Relaxed structures: Cmc21 MoP2(010) on P42/mnm NiF2(110)

4 cells of MoP2(010) on 3 of NiF2(110), with [100] along [001]; the film is strained by −1.8% and −3.1% in the plane and +1.1% along its normal. The learned potential PET-MAD placed the film on the substrate, for up to three pairs of terminations. DFT then relaxed up to 6 Å on each side of the interface, with the rest of the substrate held and the rest of the film rigid, and the same atoms of each slab alone.

The strained slab of Cmc21 MoP2(010) alone (24 Mo and 48 P atoms), relaxed in r2SCAN+rVV10:
72
Lattice="3.0578 0 0 0 19.5944 0 0 0 30.24" pbc="T T F"
P 1.602 4.853 7.141
P 1.602 9.752 7.141
P 1.602 14.65 7.141
P 1.602 19.549 7.141
Mo 0.074 3.463 8.478
Mo 0.074 8.361 8.478
Mo 0.074 13.26 8.478
Mo 0.074 18.159 8.478
P 1.602 1.533 8.653
P 1.602 6.432 8.653
P 1.602 11.331 8.653
P 1.602 16.229 8.653
P 1.603 3.967 10.294
P 1.603 8.866 10.294
P 1.603 13.764 10.294
P 1.603 18.663 10.294
Mo 0.074 0.966 10.517
Mo 0.074 5.864 10.517
Mo 0.074 10.763 10.517
Mo 0.074 15.661 10.517
P 1.602 2.434 11.776
P 1.602 7.332 11.776
P 1.602 12.231 11.776
P 1.602 17.13 11.776
P 0.075 4.893 12.835
P 0.075 9.791 12.835
P 0.075 14.69 12.835
P 0.075 19.588 12.835
Mo 1.602 3.425 14.07
Mo 1.602 8.324 14.07
Mo 1.602 13.223 14.07
Mo 1.602 18.121 14.07
P 0.072 1.544 14.317
P 0.072 6.443 14.317
P 0.072 11.341 14.317
P 0.072 16.24 14.317
P 0.073 3.992 15.922
P 0.073 8.891 15.922
P 0.073 13.789 15.922
P 0.073 18.688 15.922
Mo 1.601 0.973 16.169
Mo 1.601 5.871 16.169
Mo 1.601 10.77 16.169
Mo 1.601 15.668 16.169
P 0.074 2.443 17.404
P 0.074 7.341 17.404
P 0.074 12.24 17.404
P 0.074 17.138 17.404
P 1.599 4.869 18.462
P 1.599 9.768 18.462
P 1.599 14.666 18.462
P 1.599 19.565 18.462
Mo 0.071 3.421 19.704
Mo 0.071 8.319 19.704
Mo 0.071 13.218 19.704
Mo 0.071 18.116 19.704
P 1.601 1.518 19.933
P 1.601 6.417 19.933
P 1.601 11.315 19.933
P 1.601 16.214 19.933
Mo 0.072 0.982 21.708
P 1.601 3.968 21.654
Mo 0.072 5.881 21.708
P 1.601 8.867 21.654
Mo 0.072 10.779 21.708
P 1.601 13.765 21.654
Mo 0.072 15.678 21.708
P 1.601 18.664 21.654
P 1.602 2.359 23.123
P 1.602 7.257 23.123
P 1.602 12.156 23.123
P 1.602 17.054 23.123
